Relaxed structures: P21/m TaS3(10-1) on P63mc ZnO(10-10)

1 cell of TaS3(10-1) on 3 of ZnO(10-10), with [010] along [1-210]; the film is strained by +4.4% and −3.5% in the plane and +0.3% along its normal. The learned potential PET-MAD placed the film on the substrate, for up to three pairs of terminations. DFT then relaxed up to 6 Å on each side of the interface, with the rest of the substrate held and the rest of the film rigid, and the same atoms of each slab alone.

The interface (48 O, 36 S, 12 Ta and 48 Zn atoms), relaxed in r2SCAN+rVV10:
144
Lattice="3.232 0 0 0 15.6056 0 0 0 51.84" pbc="T T F"
O 1.613 3.217 6.638
O 1.613 8.418 6.638
O 1.613 13.62 6.638
Zn 1.609 5.027 6.962
Zn 1.609 10.229 6.962
Zn 1.609 15.431 6.962
Zn 3.229 2.608 7.44
Zn 3.229 7.809 7.44
Zn 3.229 13.011 7.44
O 3.225 0.644 7.567
O 3.225 5.846 7.567
O 3.225 11.047 7.567
O 3.231 3.235 9.397
O 3.231 8.436 9.397
O 3.231 13.638 9.397
Zn 3.231 5.194 9.469
Zn 3.231 10.396 9.469
Zn 3.231 15.598 9.469
O 1.615 0.644 10.346
Zn 1.615 2.624 10.314
O 1.615 5.846 10.346
Zn 1.615 7.826 10.314
O 1.615 11.048 10.346
Zn 1.615 13.028 10.314
Zn 1.616 0.002 12.2
O 1.616 3.228 12.2
Zn 1.616 5.204 12.2
O 1.616 8.43 12.2
Zn 1.616 10.406 12.2
O 1.616 13.632 12.2
O 0 0.627 13.133
Zn 0 2.603 13.133
O 0 5.829 13.133
Zn 0 7.805 13.133
O 0 11.031 13.133
Zn 0 13.007 13.133
Zn 0 0.002 14.999
O 0 3.228 14.999
Zn 0 5.204 14.999
O 0 8.43 14.999
Zn 0 10.406 14.999
O 0 13.632 14.999
O 1.616 0.627 15.932
Zn 1.616 2.603 15.932
O 1.616 5.829 15.932
Zn 1.616 7.805 15.932
O 1.616 11.031 15.932
Zn 1.616 13.007 15.932
Zn 1.616 0.002 17.798
O 1.616 3.228 17.798
Zn 1.616 5.204 17.798
O 1.616 8.43 17.798
Zn 1.616 10.406 17.798
O 1.616 13.632 17.798
O 0 0.627 18.731
Zn 0 2.603 18.731
O 0 5.829 18.731
Zn 0 7.805 18.731
O 0 11.031 18.731
Zn 0 13.007 18.731
Zn 0 0.002 20.597
O 0 3.228 20.597
Zn 0 5.204 20.597
O 0 8.43 20.597
Zn 0 10.406 20.597
O 0 13.632 20.597
O 1.616 0.627 21.53
Zn 1.616 2.603 21.53
O 1.616 5.829 21.53
Zn 1.616 7.805 21.53
O 1.616 11.031 21.53
Zn 1.616 13.007 21.53
Zn 1.616 0.015 23.411
O 1.616 3.219 23.395
Zn 1.616 5.199 23.409
O 1.616 8.444 23.376
Zn 1.616 10.416 23.394
O 1.617 13.636 23.406
Zn 0 7.761 24.242
O 0 0.609 24.342
Zn 0 2.574 24.286
O 0 5.807 24.326
O 0 11.05 24.306
Zn 0.001 13.018 24.32
O 3.231 8.433 26.101
O 0.001 3.251 26.178
Zn 3.231 10.396 26.169
O 0.001 13.577 26.249
Zn 0 5.23 26.284
Zn 0 15.567 26.281
Zn 1.617 2.442 26.821
Zn 1.615 7.679 26.867
Zn 1.617 12.867 27.032
O 1.616 0.608 27.057
O 1.616 5.837 27.106
O 1.615 10.973 27.076
S 1.612 9.334 28.792
S 3.227 14.893 29.496
S 3.227 2.271 29.552
S 3.227 12.001 29.678
S 3.227 4.352 29.845
S 1.611 7.758 30.231
Ta 3.227 9.592 30.688
Ta 1.611 13.583 30.776
Ta 1.611 3.105 31.283
S 1.611 0.569 31.891
S 1.611 10.851 32.077
S 1.611 5.467 32.41
S 3.227 13.63 32.676
S 3.227 8.301 32.943
S 3.227 2.909 33.139
Ta 3.227 0.385 33.751
Ta 3.228 5.555 34.305
Ta 1.61 9.536 34.328
S 3.227 11.385 34.865
S 1.613 14.775 35.213
S 1.612 7.137 35.373
S 1.607 1.237 35.471
S 1.612 4.237 35.561
S 3.225 9.812 36.211
S 1.608 12.678 37.83
S 3.228 2.637 38.477
S 3.227 5.657 38.562
S 3.226 15.344 38.66
S 3.225 7.717 38.819
S 1.611 11.105 39.175
Ta 1.611 1.323 39.726
Ta 3.226 12.953 39.714
Ta 1.61 6.506 40.285
S 1.608 3.979 40.884
S 1.611 14.21 41.071
S 1.612 8.853 41.42
S 3.225 1.409 41.623
S 3.228 11.682 41.944
S 3.226 6.295 42.125
Ta 3.224 3.773 42.722
Ta 3.228 8.91 43.329
Ta 1.61 12.925 43.304
S 3.226 14.764 43.873
S 1.607 2.534 44.171
S 1.612 10.519 44.345
S 1.606 4.599 44.463
S 1.611 7.599 44.578
S 3.226 13.178 45.199

The strained slab of P21/m TaS3(10-1) alone (36 S and 12 Ta atoms), relaxed in r2SCAN+rVV10:
48
Lattice="3.232 0 0 0 15.6056 0 0 0 30.24" pbc="T T F"
S 1.61 9.355 6.93
S 3.227 14.9 7.582
S 3.225 2.268 7.673
S 3.227 11.986 7.794
S 3.227 4.344 7.952
S 1.611 7.755 8.237
Ta 3.227 9.587 8.821
Ta 1.611 13.585 8.837
Ta 1.61 3.107 9.391
S 1.61 0.58 9.995
S 1.611 10.826 10.208
S 1.611 5.477 10.499
S 3.227 13.636 10.743
S 3.226 8.268 11.051
S 3.226 2.914 11.25
Ta 3.226 0.381 11.851
Ta 3.227 5.551 12.405
Ta 1.61 9.532 12.427
S 3.226 11.382 12.965
S 1.613 14.771 13.313
S 1.612 7.133 13.473
S 1.606 1.233 13.57
S 1.611 4.234 13.66
S 3.224 9.808 14.311
S 1.607 12.675 15.93
S 3.227 2.633 16.577
S 3.227 5.654 16.662
S 3.226 15.341 16.76
S 3.225 7.713 16.918
S 1.61 11.101 17.275
Ta 1.611 1.319 17.826
Ta 3.226 12.949 17.814
Ta 1.609 6.503 18.385
S 1.607 3.975 18.984
S 1.611 14.206 19.171
S 1.612 8.849 19.519
S 3.225 1.405 19.723
S 3.227 11.678 20.044
S 3.226 6.291 20.225
Ta 3.224 3.769 20.822
Ta 3.228 8.906 21.429
Ta 1.61 12.921 21.404
S 3.226 14.76 21.972
S 1.607 2.531 22.271
S 1.611 10.515 22.445
S 1.606 4.596 22.562
S 1.61 7.595 22.677
S 3.225 13.174 23.299
